Relaxed point defects in In2TeSe (P-6m2)

Each is one defect in a periodic cell, named by the atoms that it adds and removes. Nearby atoms may have rearranged, and its site needn't be the most stable one. Unless it was free, the lattice is the bulk crystal's, which may come from another functional.

One Se vacancy (In64Se31Te32), relaxed in r2SCAN+rVV10:
127
Lattice="16.6778 0 0 8.3389 14.4434 0 0 0 17.249" pbc="T T T"
In -0.002 -0.001 1.36
In 4.17 -0.001 1.393
In 8.335 0.002 1.388
In 6.25 3.608 1.389
In 10.425 3.608 1.392
In 14.595 3.607 1.396
In 18.757 3.612 1.391
In 4.172 7.22 1.388
In 8.339 7.224 1.389
In 12.504 7.221 1.388
In 16.676 7.222 1.384
In 6.252 10.831 1.397
In 10.425 10.833 1.395
In 14.593 10.834 1.383
In 18.763 10.832 1.384
In 20.849 14.439 1.397
Te 2.072 1.198 2.847
Te 8.338 4.816 2.848
Te 14.593 8.429 2.844
Te 18.764 8.427 2.845
Te 16.681 12.037 2.845
Te 6.255 1.205 2.859
Te 10.425 1.201 2.855
Te 14.61 1.195 2.854
Te 4.167 4.813 2.852
Te 12.512 4.815 2.854
Te 16.677 4.82 2.853
Te 6.257 8.425 2.858
Te 10.425 8.427 2.857
Te 12.514 12.037 2.853
Te 20.845 12.033 2.856
Te 8.341 12.052 2.851
Se 8.356 0.003 6.048
Se 6.265 3.617 6.037
Se 10.438 3.611 6.038
Se 4.186 7.229 6.05
Se 8.358 7.234 6.034
Se 12.525 7.22 6.04
Se 16.692 7.215 6.029
Se 14.605 10.839 6.031
Se 18.787 10.84 6.03
Se 14.66 3.527 6.065
Se 18.711 3.529 6.064
Se 6.314 10.938 6.077
Se 10.407 10.934 6.077
Se 12.423 14.439 6.076
Se 20.961 14.435 6.069
In 16.683 2.086 7.201
In 4.169 2.415 7.217
In 8.35 2.414 7.228
In 12.528 2.402 7.219
In 6.277 6.027 7.225
In 10.439 6.021 7.223
In 14.622 5.976 7.207
In 18.759 5.98 7.208
In 16.697 9.63 7.214
In 8.361 9.65 7.216
In 12.504 9.66 7.207
In 20.892 9.67 7.213
In 14.569 13.248 7.212
In 18.818 13.243 7.218
In 10.174 13.405 7.212
In 23.221 13.414 7.211
In 4.196 2.423 10.009
In 8.352 2.416 10.024
In 12.505 2.411 10.011
In 16.69 2.353 10.031
In 6.279 6.024 10.021
In 10.437 6.014 10.02
In 14.608 6.008 10.002
In 18.772 6.021 10.002
In 8.36 9.619 10.008
In 12.526 9.632 10.002
In 16.695 9.628 10.009
In 20.866 9.636 10.007
In 14.599 13.248 10.007
In 18.784 13.24 10.013
In 10.38 13.278 10.037
In 22.996 13.27 10.038
Se 4.169 0.009 11.181
Se 8.353 -0.001 11.193
Se 12.532 0.002 11.193
Se 2.096 3.611 11.179
Se 6.27 3.622 11.218
Se 10.434 3.614 11.222
Se 14.605 3.6 11.184
Se 4.182 7.226 11.191
Se 8.362 7.225 11.218
Se 12.528 7.225 11.191
Se 16.686 7.222 11.194
Se 6.278 10.84 11.183
Se 10.441 10.849 11.177
Se 14.609 10.84 11.19
Se 18.778 10.833 11.199
Se 0.011 0.006 11.331
Te 2.096 1.208 14.403
Te 6.253 1.203 14.399
Te 10.428 1.202 14.404
Te 14.585 1.208 14.399
Te 4.168 4.815 14.4
Te 8.342 4.814 14.404
Te 12.512 4.813 14.405
Te 16.678 4.813 14.403
Te 6.255 8.428 14.398
Te 10.426 8.429 14.399
Te 14.594 8.426 14.396
Te 18.765 8.425 14.397
Te 8.342 12.026 14.406
Te 12.507 12.039 14.399
Te 16.68 12.037 14.398
Te 20.855 12.038 14.406
In 16.675 0.002 15.842
In 4.17 0 15.868
In 8.336 0 15.862
In 12.509 0 15.871
In 6.251 3.61 15.863
In 10.424 3.609 15.866
In 14.593 3.608 15.87
In 18.761 3.612 15.866
In 4.169 7.223 15.862
In 8.337 7.224 15.862
In 12.507 7.223 15.861
In 16.676 7.223 15.86
In 6.254 10.83 15.871
In 10.426 10.832 15.869
In 14.591 10.834 15.858
In 18.763 10.832 15.86

One Se vacancy (In64Se31Te32, charge -1, atomic moments summing to 0.6 μB), relaxed in r2SCAN+rVV10:
127
Lattice="16.6778 0 0 8.3389 14.4434 0 0 0 17.249" pbc="T T T"
In 8.336 0.003 1.384
In 6.245 3.61 1.386
In 10.419 3.609 1.385
In 14.591 3.604 1.396
In 18.755 3.605 1.395
In 4.173 7.217 1.393
In 8.335 7.225 1.387
In 12.502 7.218 1.384
In 16.673 7.216 1.386
In 6.253 10.831 1.398
In 10.424 10.832 1.395
In 14.592 10.83 1.382
In 18.763 10.832 1.384
In 12.504 14.438 1.394
In 20.848 14.44 1.396
In 25.012 14.439 1.363
Te 6.255 1.206 2.849
Te 8.333 4.817 2.844
Te 12.505 4.813 2.849
Te 14.59 8.425 2.845
Te 18.761 8.425 2.843
Te 16.678 12.037 2.842
Te 2.07 1.192 2.855
Te 10.422 1.205 2.85
Te 14.606 1.194 2.859
Te 4.163 4.811 2.858
Te 16.675 4.814 2.857
Te 6.255 8.426 2.861
Te 10.423 8.423 2.852
Te 8.341 12.049 2.856
Te 12.514 12.032 2.854
Te 20.845 12.034 2.856
Se 4.211 0 6.048
Se 8.372 0.016 6.05
Se 12.528 0.038 6.037
Se 6.251 3.634 6.045
Se 10.399 3.649 6.039
Se 14.588 3.588 6.047
Se 12.533 7.218 6.041
Se 16.7 7.206 6.039
Se 8.347 7.266 6.045
Se 14.634 10.834 6.046
Se 18.799 10.848 6.04
Se 18.645 3.451 6.099
Se 4.18 7.242 6.068
Se 10.473 10.851 6.054
Se 23.024 11.052 6.108
In 16.492 1.923 7.142
In 10.214 13.403 7.082
In 4.154 2.393 7.213
In 8.334 2.425 7.229
In 12.49 2.433 7.206
In 18.754 5.921 7.197
In 6.276 6.041 7.226
In 14.613 5.982 7.215
In 10.432 6.053 7.225
In 12.529 9.642 7.219
In 16.719 9.62 7.219
In 8.377 9.704 7.21
In 20.939 9.717 7.202
In 14.609 13.25 7.226
In 18.811 13.258 7.227
In 23.233 13.666 7.157
In 10.456 13.255 9.948
In 16.71 2.328 9.956
In 4.206 2.407 10.009
In 8.362 2.418 10.026
In 12.526 2.41 10.002
In 6.294 6.03 10.02
In 10.45 6.027 10.021
In 14.621 5.99 10.008
In 18.785 6.002 9.994
In 8.386 9.642 10.004
In 12.535 9.634 10.011
In 16.71 9.623 10.014
In 20.89 9.646 9.998
In 18.81 13.248 10.02
In 14.616 13.252 10.018
In 23.032 13.286 9.974
Se 4.213 0.013 11.214
Se 8.376 0.005 11.201
Se 12.556 0.009 11.192
Se 2.105 3.602 11.17
Se 6.28 3.628 11.213
Se 10.446 3.622 11.211
Se 14.623 3.585 11.183
Se 4.191 7.23 11.179
Se 8.372 7.238 11.213
Se 12.545 7.22 11.197
Se 16.703 7.213 11.193
Se 10.465 10.834 11.203
Se 14.63 10.835 11.199
Se 18.795 10.834 11.197
Se 6.292 10.853 11.169
Se 8.405 14.425 11.293
Te 2.092 1.204 14.396
Te 6.253 1.203 14.403
Te 10.429 1.201 14.403
Te 14.588 1.204 14.392
Te 4.167 4.814 14.401
Te 8.34 4.815 14.401
Te 12.514 4.81 14.404
Te 16.677 4.807 14.405
Te 6.253 8.427 14.399
Te 10.425 8.426 14.401
Te 14.594 8.424 14.398
Te 18.765 8.422 14.404
Te 8.342 12.025 14.4
Te 12.507 12.038 14.398
Te 16.68 12.035 14.399
Te 20.855 12.036 14.405
In 25.013 14.441 15.841
In 4.165 -0.001 15.867
In 8.338 0 15.861
In 12.512 0 15.869
In 2.083 3.603 15.868
In 6.251 3.611 15.863
In 10.422 3.609 15.862
In 14.592 3.6 15.869
In 4.171 7.219 15.866
In 8.336 7.222 15.862
In 12.507 7.219 15.861
In 16.675 7.217 15.862
In 6.258 10.83 15.871
In 10.424 10.832 15.868
In 14.589 10.832 15.859
In 18.764 10.833 15.861

One Se vacancy (In28Se13Te14, charge +1, atomic moments summing to 0.5 μB), relaxed in HSE06:
55
Lattice="8.3389 7.2217 0 -2.0847 10.8325 0 0 0 17.249" pbc="T T T"
In 8.316 7.214 1.342
In 2.058 3.599 1.368
In -0.014 7.221 1.369
In 4.151 7.208 1.374
In 2.064 10.822 1.378
In 6.233 10.825 1.367
In 4.144 14.432 1.371
Te -0.031 4.812 2.802
Te 4.134 4.797 2.81
Te 2.064 8.415 2.815
Te 6.235 8.413 2.807
Te -0.043 12.019 2.807
Te 4.143 12.027 2.812
Te 6.225 15.65 2.801
Se 2.057 3.572 6.049
Se 0.009 7.269 6.044
Se 6.323 10.809 6.048
Se 4.241 7.189 6.068
Se 2.086 10.858 6.061
Se 4.228 14.501 6.056
In 2.093 6.018 7.189
In 4.202 9.622 7.187
In 6.297 13.247 7.203
In 2.119 13.273 7.197
In 0.018 2.423 7.312
In 6.333 6.043 7.295
In -0.017 9.677 7.251
In 2.108 6.018 9.984
In 4.191 9.633 9.978
In 6.29 13.231 9.993
In 2.122 13.263 9.987
In 0.022 2.373 10.146
In 6.316 6.036 10.14
In 0.003 9.657 10.109
Se 2.116 3.622 11.177
Se 0.025 7.223 11.168
Se 4.179 7.231 11.167
Se 6.257 10.834 11.186
Se 2.117 10.859 11.162
Se 4.208 14.433 11.185
Se -2.054 10.835 11.314
Te -0.031 4.811 14.405
Te 4.138 4.81 14.407
Te 2.057 8.42 14.401
Te 6.216 8.422 14.398
Te -0.021 12.028 14.404
Te 4.131 12.028 14.405
Te 6.221 15.632 14.406
In 2.061 3.603 15.842
In -0.018 7.218 15.844
In 4.146 7.216 15.847
In 8.314 7.217 15.823
In 6.229 10.828 15.839
In 4.142 14.433 15.845
In 2.063 10.818 15.851

One Se vacancy (In28Se13Te14), relaxed in HSE06:
55
Lattice="8.3389 7.2217 0 -2.0847 10.8325 0 0 0 17.249" pbc="T T T"
In 2.075 3.618 1.394
In 0.001 7.225 1.394
In 4.165 7.216 1.41
In 8.328 7.218 1.366
In 2.08 10.823 1.404
In 6.251 10.832 1.398
In 4.156 14.442 1.405
Te -0.015 4.819 2.839
Te 2.073 8.422 2.849
Te 6.254 8.419 2.839
Te -0.029 12.029 2.822
Te 4.157 12.032 2.842
Te 6.242 15.658 2.83
Te 4.151 4.808 2.85
Se 2.002 3.529 6.064
Se 4.253 7.163 6.113
Se -0.013 7.303 6.059
Se 6.315 10.749 6.069
Se 2.026 10.886 6.075
Se 4.262 14.548 6.08
In -0.014 2.093 7.209
In 2.054 5.994 7.189
In 6.538 6.194 7.221
In 4.146 9.618 7.172
In -0.227 9.802 7.179
In 6.305 13.21 7.188
In 2.119 13.32 7.178
In 0.01 2.343 10.031
In 2.08 6.01 9.981
In 6.332 6.051 10.042
In 4.167 9.639 9.964
In -0.051 9.67 10.02
In 6.276 13.219 9.977
In 2.109 13.276 9.966
Se 0.004 7.236 11.144
Se 4.171 7.223 11.124
Se 2.08 10.86 11.122
Se 4.201 14.445 11.149
Se 2.086 3.609 11.152
Se 6.256 10.818 11.152
Se -2.07 10.841 11.325
Te -0.017 4.811 14.423
Te 4.16 4.818 14.43
Te 2.073 8.419 14.425
Te 6.226 8.429 14.432
Te -0.004 12.039 14.44
Te 4.15 12.031 14.436
Te 6.235 15.631 14.434
In 8.327 7.218 15.848
In 2.078 3.619 15.869
In -0.002 7.217 15.869
In 4.159 7.219 15.883
In 2.079 10.82 15.88
In 6.248 10.834 15.874
In 4.157 14.437 15.88

One Se vacancy (In28Se13Te14, charge -1, atomic moments summing to 0.6 μB), relaxed in HSE06:
55
Lattice="8.3389 7.2217 0 -2.0847 10.8325 0 0 0 17.249" pbc="T T T"
In 2.068 3.611 1.409
In -0.005 7.22 1.403
In 4.154 7.209 1.417
In 8.321 7.214 1.363
In 2.071 10.824 1.407
In 6.245 10.83 1.407
In 4.15 14.445 1.411
Te 6.247 8.414 2.842
Te -0.04 12.021 2.833
Te 4.149 12.034 2.842
Te 6.238 15.659 2.837
Te -0.022 4.814 2.85
Te 4.142 4.804 2.864
Te 2.065 8.422 2.855
Se 1.952 3.43 6.122
Se 0.024 7.246 6.07
Se 4.148 7.18 6.112
Se 6.261 10.815 6.083
Se 2.12 10.931 6.059
Se 4.267 14.687 6.142
In -0.209 9.832 7.066
In -0.185 1.931 7.158
In 2.026 5.913 7.199
In 6.536 6.443 7.176
In 4.137 9.631 7.185
In 2.142 13.343 7.189
In 6.283 13.264 7.191
In 0.016 9.65 9.95
In 0.035 2.318 9.966
In 2.103 5.984 9.985
In 6.367 6.063 9.984
In 4.187 9.628 9.976
In 6.301 13.219 9.98
In 2.145 13.267 9.98
Se 4.191 7.208 11.132
Se 6.286 10.809 11.146
Se 2.106 3.58 11.154
Se 0.033 7.211 11.156
Se 2.126 10.863 11.153
Se 4.227 14.462 11.151
Se -2.023 10.821 11.305
Te -0.021 4.805 14.438
Te 4.152 4.812 14.437
Te 2.066 8.419 14.436
Te 6.217 8.425 14.429
Te -0.009 12.038 14.438
Te 4.148 12.034 14.444
Te 6.232 15.626 14.432
In 8.321 7.215 15.843
In 2.075 3.611 15.884
In -0.011 7.214 15.878
In 4.154 7.216 15.889
In 2.073 10.824 15.884
In 6.241 10.825 15.883
In 4.155 14.442 15.887

One Se vacancy (In28Se13Te14, charge -2), relaxed in HSE06:
55
Lattice="8.3389 7.2217 0 -2.0847 10.8325 0 0 0 17.249" pbc="T T T"
In 2.066 3.618 1.424
In -0.006 7.218 1.406
In 4.159 7.216 1.414
In 8.326 7.221 1.37
In 2.079 10.844 1.398
In 6.251 10.836 1.419
In 4.152 14.449 1.412
Te 2.066 8.438 2.847
Te -0.031 12.024 2.848
Te 6.24 15.66 2.845
Te -0.021 4.823 2.877
Te 4.147 4.815 2.873
Te 6.246 8.418 2.856
Te 4.155 12.042 2.853
Se 2.244 10.991 6.018
Se 3.983 7.244 6.082
Se -0.031 7.359 6.107
Se 1.935 3.449 6.155
Se 6.324 10.817 6.159
Se 4.229 14.74 6.151
In -0.184 10.076 6.983
In -0.128 1.663 7.102
In 6.353 6.526 7.144
In 1.932 5.953 7.214
In 4.17 9.674 7.213
In 6.255 13.302 7.19
In 2.134 13.374 7.193
In 0.067 2.204 9.891
In 0.112 9.568 9.86
In 2.082 5.963 10.006
In 6.341 6.028 9.96
In 4.179 9.604 10.007
In 2.166 13.217 9.992
In 6.312 13.209 9.989
Se 2.098 3.53 11.122
Se 6.338 10.764 11.093
Se 0.032 7.149 11.225
Se 4.164 7.186 11.172
Se 2.163 10.852 11.227
Se 4.227 14.431 11.181
Se -2.004 10.734 11.274
Te -0.016 4.799 14.437
Te 4.15 4.807 14.441
Te 2.063 8.422 14.439
Te 6.228 8.425 14.419
Te -0.011 12.04 14.418
Te 4.166 12.038 14.438
Te 6.237 15.635 14.416
In 8.329 7.217 15.845
In 2.075 3.602 15.895
In -0.018 7.212 15.879
In 4.162 7.22 15.884
In 2.077 10.839 15.873
In 6.249 10.82 15.893
In 4.166 14.447 15.887

One Se vacancy (In28Se13Te14, charge +2), relaxed in HSE06:
55
Lattice="8.3389 7.2217 0 -2.0847 10.8325 0 0 0 17.249" pbc="T T T"
In 2.058 3.597 1.349
In 8.319 7.212 1.34
In -0.014 7.217 1.355
In 4.153 7.212 1.358
In 2.061 10.826 1.36
In 6.232 10.825 1.35
In 4.151 14.435 1.356
Te -0.032 4.808 2.792
Te 4.135 4.801 2.791
Te 2.064 8.419 2.8
Te 6.234 8.418 2.796
Te -0.037 12.025 2.8
Te 4.143 12.028 2.797
Te 6.229 15.643 2.796
Se 2.111 3.609 5.982
Se 0.013 7.23 5.985
Se 4.185 7.219 5.991
Se 2.171 10.822 5.998
Se 6.299 10.895 5.993
Se 4.144 14.436 5.996
In 2.1 6.021 7.183
In 4.279 9.63 7.219
In 2.078 13.194 7.228
In 6.245 13.313 7.226
In 0.027 2.893 7.388
In 5.871 5.785 7.394
In 0.44 9.415 7.373
In 2.111 6.022 10.007
In 4.216 9.63 10.024
In 2.103 13.236 10.032
In 6.271 13.258 10.03
In 0.027 2.427 10.175
In 6.269 6.02 10.183
In 0.035 9.635 10.167
Se 2.127 3.636 11.218
Se 0.025 7.207 11.205
Se 4.163 7.24 11.215
Se -2.063 10.843 11.242
Se 2.137 10.84 11.212
Se 6.26 10.861 11.22
Se 4.18 14.427 11.224
Te -0.027 4.812 14.383
Te 4.142 4.81 14.389
Te 2.061 8.418 14.385
Te 6.225 8.418 14.376
Te -0.027 12.026 14.377
Te 4.134 12.028 14.388
Te 6.225 15.638 14.382
In 2.063 3.598 15.822
In -0.018 7.218 15.827
In 4.153 7.216 15.83
In 8.319 7.215 15.815
In 2.06 10.822 15.83
In 6.235 10.825 15.819
In 4.15 14.435 15.828

One In vacancy (In27Se14Te14, atomic moments summing to 0.6 μB), loosely relaxed in r2SCAN+rVV10:
55
Lattice="8.3389 7.2217 0 -2.0847 10.8325 0 0 0 17.249" pbc="T T T"
In 2.241 10.735 1.234
In 2.016 3.549 1.333
In 4.029 7.027 1.302
In 6.178 10.834 1.368
In 0.082 7.167 1.548
In 4.147 14.385 1.491
Te 6.523 8.08 2.026
Te -0.352 11.549 1.965
Te 6.269 15.716 2.819
Te -0.045 4.667 2.912
Te 4.061 4.669 2.908
Te 2.21 8.441 2.905
Te 4.127 11.953 2.953
Se 0.022 0.032 5.975
Se 2.1 3.609 6.037
Se 0.023 7.238 6.01
Se 4.206 7.24 6.004
Se 6.271 10.819 6.019
Se 2.08 10.858 6.022
Se 4.201 14.459 6.01
In 0.019 2.403 7.222
In 2.119 6.034 7.197
In 6.299 6.042 7.188
In 4.176 9.642 7.204
In 0 9.65 7.202
In 6.283 13.239 7.192
In 2.119 13.259 7.217
In 0.025 2.402 10.02
In 2.112 6.038 10.006
In 6.294 6.049 9.987
In 4.185 9.647 10.005
In 0.006 9.651 10.003
In 6.284 13.242 9.992
In 2.122 13.268 10.017
Se 2.103 3.629 11.195
Se 0.008 7.241 11.182
Se 4.2 7.242 11.19
Se -2.068 10.839 11.226
Se 6.273 10.84 11.195
Se 2.091 10.856 11.191
Se 4.218 14.481 11.178
Te 4.185 12.177 14.248
Te 4.175 4.815 14.332
Te 2.025 8.457 14.309
Te -0.059 4.952 14.409
Te -0.184 11.995 14.721
Te 6.352 8.431 14.76
Te 6.22 15.97 15.163
In 2.187 10.88 15.724
In 2.066 3.727 15.801
In 4.057 7.213 15.793
In 6.171 10.997 15.844
In 0.109 7.256 16.021
In 4.05 14.404 15.97
In -0.044 0.289 16.815

One In vacancy (In27Se14Te14, charge +1), loosely relaxed in HSE06:
55
Lattice="8.3389 7.2217 0 -2.0847 10.8325 0 0 0 17.249" pbc="T T T"
In 4.156 6.975 1.152
In 6.255 10.849 1.23
In 1.998 3.416 1.425
In 0.306 7.187 1.513
In 2.203 10.747 1.459
In 4.315 14.53 1.465
Te 6.79 8.008 1.623
Te 4.15 4.665 2.845
Te -1.637 8.861 2.767
Te -0.222 11.446 2.773
Te -0.042 4.691 2.882
Te 2.473 8.348 2.9
Te 4.293 12.049 2.883
Se 0.005 0.028 6.081
Se 2.113 3.613 6.067
Se 0.035 7.239 6.052
Se 4.22 7.234 6.078
Se 6.283 10.83 6.067
Se 2.117 10.854 6.064
Se 4.21 14.467 6.056
In 2.124 6.031 7.221
In 4.2 9.643 7.243
In 0.026 9.652 7.22
In 6.291 13.25 7.218
In 2.129 13.26 7.236
In 0.03 2.426 7.256
In 6.291 6.026 7.261
In 0.02 2.423 10.042
In 2.101 6.03 10.012
In 6.286 6.038 10.044
In 0.016 9.655 10.012
In 4.186 9.652 10.032
In 2.118 13.272 10.029
In 6.274 13.259 10.007
Se 2.104 3.63 11.195
Se 0.01 7.243 11.171
Se 4.177 7.238 11.187
Se -2.059 10.852 11.209
Se 2.09 10.863 11.186
Se 6.266 10.862 11.195
Se 4.204 14.465 11.203
Te 1.873 8.535 14.339
Te 4.045 4.721 14.388
Te -0.079 4.928 14.42
Te 6.068 8.484 14.401
Te 3.946 12.15 14.372
Te -0.306 11.95 14.845
Te 6.153 15.851 14.839
In 3.915 7.202 15.66
In 6.085 10.967 15.718
In 1.954 3.674 15.904
In 2.037 10.825 15.947
In 4.041 14.456 15.941
In -0.001 7.261 15.993
In 7.864 7.428 16.27

One In vacancy (In27Se14Te14, atomic moments summing to 0.6 μB), relaxed in HSE06:
55
Lattice="8.3389 7.2217 0 -2.0847 10.8325 0 0 0 17.249" pbc="T T T"
In 2.21 10.739 1.242
In 2.012 3.525 1.332
In 4.046 7.039 1.304
In 6.184 10.814 1.367
In 0.078 7.173 1.538
In 4.141 14.387 1.483
Te -0.387 11.533 1.949
Te 6.552 8.059 2.01
Te 6.258 15.732 2.784
Te -0.04 4.669 2.886
Te 4.054 4.673 2.878
Te 2.204 8.441 2.883
Te 4.124 11.948 2.921
Se 0.025 0.026 6.006
Se 0.024 7.238 6.034
Se 4.2 7.237 6.032
Se 6.275 10.828 6.042
Se 2.091 10.855 6.044
Se 4.2 14.459 6.035
Se 2.103 3.614 6.058
In 0.023 2.404 7.225
In 2.118 6.034 7.205
In 6.298 6.042 7.196
In 4.185 9.641 7.209
In 0.009 9.651 7.206
In 6.286 13.243 7.198
In 2.118 13.257 7.221
In 0.026 2.408 10.017
In 2.115 6.037 10
In 6.297 6.048 9.989
In 4.189 9.647 10.001
In 0.01 9.652 10
In 6.287 13.246 9.989
In 2.119 13.264 10.014
Se 2.105 3.631 11.175
Se 0.016 7.24 11.16
Se 4.2 7.241 11.167
Se -2.064 10.844 11.2
Se 6.272 10.844 11.174
Se 2.097 10.853 11.172
Se 4.213 14.475 11.158
Te 2.021 8.46 14.333
Te 4.177 12.184 14.279
Te 4.176 4.815 14.354
Te -0.058 4.951 14.426
Te -0.206 11.979 14.749
Te 6.373 8.416 14.787
Te 6.223 16.008 15.16
In 2.174 10.881 15.733
In 2.065 3.717 15.804
In 4.062 7.217 15.794
In 6.172 10.989 15.844
In 0.09 7.266 16.011
In 4.067 14.426 15.965
In -0.043 0.285 16.815

One In vacancy (In27Se14Te14, charge -1), relaxed in HSE06:
55
Lattice="8.3389 7.2217 0 -2.0847 10.8325 0 0 0 17.249" pbc="T T T"
In 2.198 10.712 1.235
In 2.046 3.556 1.295
In 4.057 7.051 1.3
In 6.196 10.83 1.359
In 4.184 14.331 1.538
In -0.014 7.138 1.575
Te -0.329 11.655 1.949
Te 6.536 8.114 2.007
Te 6.222 15.718 2.734
Te 2.156 8.403 2.85
Te -0.015 4.638 2.883
Te 4.074 4.693 2.854
Te 4.099 11.875 2.917
Se 0.022 0.02 5.997
Se 0.031 7.232 6.025
Se 4.197 7.235 6.034
Se 6.273 10.822 6.042
Se 2.087 10.853 6.048
Se 4.188 14.45 6.028
Se 2.103 3.61 6.067
In 0.022 2.396 7.222
In 2.112 6.034 7.208
In 6.296 6.033 7.186
In 0.005 9.642 7.197
In 4.182 9.64 7.207
In 6.284 13.247 7.179
In 2.12 13.257 7.228
In 0.026 2.405 10.017
In 2.119 6.033 10.004
In 6.299 6.045 9.982
In 0.008 9.649 9.994
In 4.187 9.645 10.001
In 6.288 13.246 9.974
In 2.116 13.258 10.021
Se 2.103 3.629 11.182
Se 0.015 7.239 11.155
Se 4.205 7.24 11.168
Se -2.065 10.84 11.202
Se 2.092 10.845 11.176
Se 6.271 10.845 11.168
Se 4.217 14.474 11.154
Te 4.204 4.832 14.341
Te 2.008 8.458 14.339
Te 4.172 12.191 14.271
Te -0.061 4.975 14.367
Te 6.407 8.429 14.817
Te -0.215 11.993 14.769
Te 6.219 16.011 15.201
In 2.169 10.887 15.73
In 2.061 3.766 15.781
In 4.079 7.235 15.789
In 6.192 11.022 15.837
In 0.09 7.241 16.044
In 4.051 14.411 16.011
In -0.02 0.26 16.904

In in place of one Se atom (In29Se13Te14, atomic moments summing to 0.6 μB), relaxed in r2SCAN+rVV10:
56
Lattice="8.3389 7.2217 0 -2.0847 10.8325 0 0 0 17.249" pbc="T T T"
In 6.214 10.788 1.448
In 4.141 14.419 1.45
In 6.211 18.011 1.41
In 2.026 3.577 1.478
In -0.02 7.204 1.452
In 4.137 7.189 1.462
In 2.027 10.789 1.464
Te -0.064 4.791 2.903
Te 4.127 4.778 2.902
Te 2.049 8.393 2.926
Te 6.233 8.376 2.942
Te 4.113 12 2.886
Te 6.217 15.629 2.934
Te -0.093 11.978 2.968
In 0.117 0.139 5.728
Se 2.205 3.72 6.014
Se 0.061 7.035 6.003
Se 4.131 7.281 6.019
Se 2.154 10.833 6.004
Se 6.15 11.012 5.979
Se 4.128 14.425 6.014
In -0.043 2.605 7.001
In 0.041 9.484 7.001
In 6.211 6.012 7.116
In 4.212 9.669 7.214
In 2.082 13.208 7.222
In 6.232 13.321 7.245
In 2.149 6.022 7.292
In 0.014 2.506 9.843
In 0.045 9.63 9.842
In 6.299 6.07 9.952
In 4.201 9.678 10.001
In 2.101 13.26 10.009
In 6.277 13.281 10.029
In 2.118 6.045 10.067
Se 0.06 0.072 11.05
Se 2.088 3.617 11.188
Se 0.018 7.279 11.195
Se 4.223 7.267 11.19
Se 2.082 10.839 11.16
Se 6.284 10.868 11.189
Se 4.176 14.504 11.179
Te 6.217 8.39 14.43
Te -0.04 12.013 14.433
Te 6.225 15.615 14.431
Te -0.036 4.781 14.488
Te 4.125 4.783 14.507
Te 2.054 8.399 14.475
Te 4.123 12.004 14.492
In 2.048 3.553 15.946
In -0.034 7.202 15.923
In 4.156 7.211 15.933
In 2.022 10.811 15.93
In 6.224 10.775 15.921
In 4.166 14.427 15.928
In 6.226 18.023 15.882

In in place of one Se atom (In29Se13Te14, charge +3), relaxed in HSE06:
56
Lattice="8.3389 7.2217 0 -2.0847 10.8325 0 0 0 17.249" pbc="T T T"
In 6.246 18.039 1.206
In 2.02 3.68 1.428
In 0.095 7.227 1.434
In 2.147 10.758 1.429
In 6.263 10.9 1.439
In 4.076 14.412 1.435
In 4.155 7.13 1.452
Te 6.31 8.391 2.842
Te -0.056 11.992 2.801
Te 6.246 15.684 2.818
Te 4.119 4.765 2.944
Te -0.029 4.85 2.934
Te 2.132 8.41 2.941
Te 4.152 12.027 2.921
In -2.025 10.786 4.787
Se 2.063 3.592 5.973
Se -0.009 7.241 5.961
Se 4.192 7.205 5.989
Se 2.106 10.853 5.973
Se 6.282 10.855 5.98
Se 4.173 14.464 5.987
In 2.072 6.021 7.161
In 4.21 9.628 7.176
In 2.075 13.236 7.188
In 6.256 13.285 7.194
In 6.026 5.881 7.344
In 0.194 9.548 7.255
In -0.005 2.746 7.362
In 2.087 6.019 9.968
In 4.183 9.636 9.973
In 2.097 13.249 9.982
In 6.269 13.247 9.988
In 6.285 6.035 10.146
In -0.006 9.654 10.08
In 0.004 2.398 10.156
Se 0.012 7.233 11.146
Se 2.1 10.844 11.148
Se 2.107 3.631 11.17
Se 4.152 7.235 11.153
Se 6.235 10.852 11.179
Se 4.179 14.433 11.172
Se -2.066 10.838 11.261
Te 6.189 8.439 14.409
Te 0.031 12.056 14.409
Te 6.239 15.581 14.407
Te -0.023 4.809 14.48
Te 4.157 4.805 14.482
Te 2.083 8.403 14.48
Te 4.152 12.022 14.497
In 6.245 18.042 15.699
In 2.072 3.595 15.895
In -0.012 7.223 15.899
In 4.183 7.207 15.912
In 2.061 10.815 15.897
In 6.251 10.804 15.904
In 4.172 14.444 15.903

In in place of one Se atom (In29Se13Te14, charge +2, atomic moments summing to 0.5 μB), relaxed in HSE06:
56
Lattice="8.3389 7.2217 0 -2.0847 10.8325 0 0 0 17.249" pbc="T T T"
In 8.308 7.232 1.253
In 0.088 7.201 1.441
In 2.01 3.615 1.468
In 4.167 7.165 1.473
In 2.076 10.782 1.458
In 6.233 10.835 1.453
In 4.056 14.397 1.451
Te 6.234 15.677 2.804
Te -0.056 4.825 2.925
Te 4.103 4.773 2.941
Te 2.106 8.411 2.938
Te 6.3 8.368 2.904
Te -0.107 11.96 2.896
Te 4.135 12.01 2.916
In 6.299 17.673 5.055
Se 2.082 3.576 5.993
Se 0.011 7.213 5.98
Se 4.096 7.254 5.963
Se 2.22 10.881 5.959
Se 6.308 10.854 6.007
Se 4.183 14.468 5.998
In 6.188 6.09 7.094
In 0.129 9.67 7.056
In 2.081 6.022 7.178
In 4.223 9.634 7.196
In 2.114 13.246 7.195
In 6.261 13.304 7.192
In 0.015 2.83 7.422
In 6.286 6.057 9.932
In 0.027 9.666 9.898
In 2.104 6.019 9.975
In 4.199 9.637 9.984
In 2.116 13.257 9.984
In 6.284 13.255 9.981
In 0.023 2.399 10.197
Se 4.195 7.221 11.123
Se 0.027 7.275 11.096
Se 2.094 10.838 11.116
Se 4.196 14.494 11.111
Se 2.13 3.636 11.2
Se -2.054 10.796 11.163
Se 6.247 10.867 11.201
Te 6.182 8.428 14.413
Te 0.009 12.046 14.414
Te 6.228 15.588 14.431
Te -0.029 4.794 14.505
Te 4.133 4.798 14.515
Te 2.071 8.402 14.5
Te 4.139 12.019 14.52
In 8.316 7.215 15.741
In 2.058 3.569 15.93
In -0.025 7.215 15.911
In 4.174 7.21 15.935
In 2.038 10.817 15.921
In 6.236 10.786 15.92
In 4.162 14.442 15.922
